Relaxed structures: F-43m BeTe(110) on R3m BaTiO3(11-20)

1 cell of BeTe(110) on 1 of BaTiO3(11-20), with [1-10] along [1-10-1]; the film is strained by +0.4% and +0.2% in the plane and +0.0% along its normal. The learned potential PET-MAD placed the film on the substrate, for up to three pairs of terminations. DFT then relaxed up to 6 Å on each side of the interface, with the rest of the substrate held and the rest of the film rigid, and the same atoms of each slab alone.

The interface (7 Ba, 10 Be, 21 O, 10 Te and 7 Ti atoms), relaxed in r2SCAN+rVV10:
55
Lattice="4.0016 0 0 0.0153 5.6645 0 0 0 53.76" pbc="T T F"
O 1.975 4.232 7.341
Ba 3.998 5.642 8.373
O 3.96 2.667 8.516
Ti 2.004 3.031 8.596
O 1.957 1.244 9.857
O 1.97 4.158 10.008
Ti 2.058 0.079 11.315
O 3.941 5.612 11.318
Ba 4.006 2.823 11.371
O 1.961 1.338 12.736
O 1.969 4.17 12.771
O 3.941 2.771 14.167
Ti 2.047 2.886 14.167
Ba 4.014 5.661 14.167
O 1.961 1.338 15.598
O 1.969 4.17 15.563
Ti 2.039 0.054 16.994
Ba 4.007 2.829 16.994
O 3.949 5.604 16.994
O 1.961 1.338 18.39
O 1.969 4.17 18.425
O 3.941 2.771 19.82
Ti 2.047 2.886 19.82
Ba 4.014 5.661 19.82
O 1.968 4.168 21.216
O 1.962 1.34 21.302
Ba 0.01 2.794 22.602
Ti 2.062 0.032 22.672
O 3.93 5.589 22.668
O 1.959 4.133 24.023
O 1.936 1.202 24.178
O 3.919 2.701 25.284
Ti 2.069 2.87 25.313
Ba 4.009 5.514 25.679
O 1.948 3.98 26.792
Be 1.937 3.322 28.212
Te 3.936 1.834 28.422
Te 1.948 4.701 30.312
Be 3.935 0.448 30.382
Be 1.943 3.284 32.309
Te 3.943 1.871 32.358
Be 3.936 0.452 34.323
Te 1.947 4.7 34.323
Te 3.94 1.868 36.319
Be 1.943 3.284 36.319
Be 3.936 0.452 38.315
Te 1.947 4.7 38.315
Te 3.94 1.868 40.312
Be 1.943 3.284 40.312
Be 3.934 0.44 42.282
Te 1.945 4.69 42.304
Te 3.939 1.869 44.273
Be 1.941 3.29 44.346
Be 3.934 0.032 45.785
Te 1.947 4.59 46.419

The strained slab of F-43m BeTe(110) alone (10 Be and 10 Te atoms), relaxed in r2SCAN+rVV10:
20
Lattice="4.0016 0 0 0.0153 5.6645 0 0 0 32" pbc="T T F"
Te 3.945 1.789 6.897
Be 1.945 2.902 7.534
Be 3.938 0.49 8.972
Te 1.951 4.734 9.047
Te 3.943 1.889 11.013
Be 1.943 3.305 11.037
Be 3.934 0.479 13.007
Te 1.944 4.728 13.007
Te 3.938 1.896 15.003
Be 1.941 3.312 15.003
Be 3.934 0.479 16.999
Te 1.944 4.728 16.999
Te 3.938 1.896 18.995
Be 1.941 3.312 18.995
Be 3.931 0.467 20.965
Te 1.943 4.718 20.988
Te 3.936 1.896 22.956
Be 1.938 3.318 23.03
Be 3.931 0.06 24.468
Te 1.944 4.617 25.103
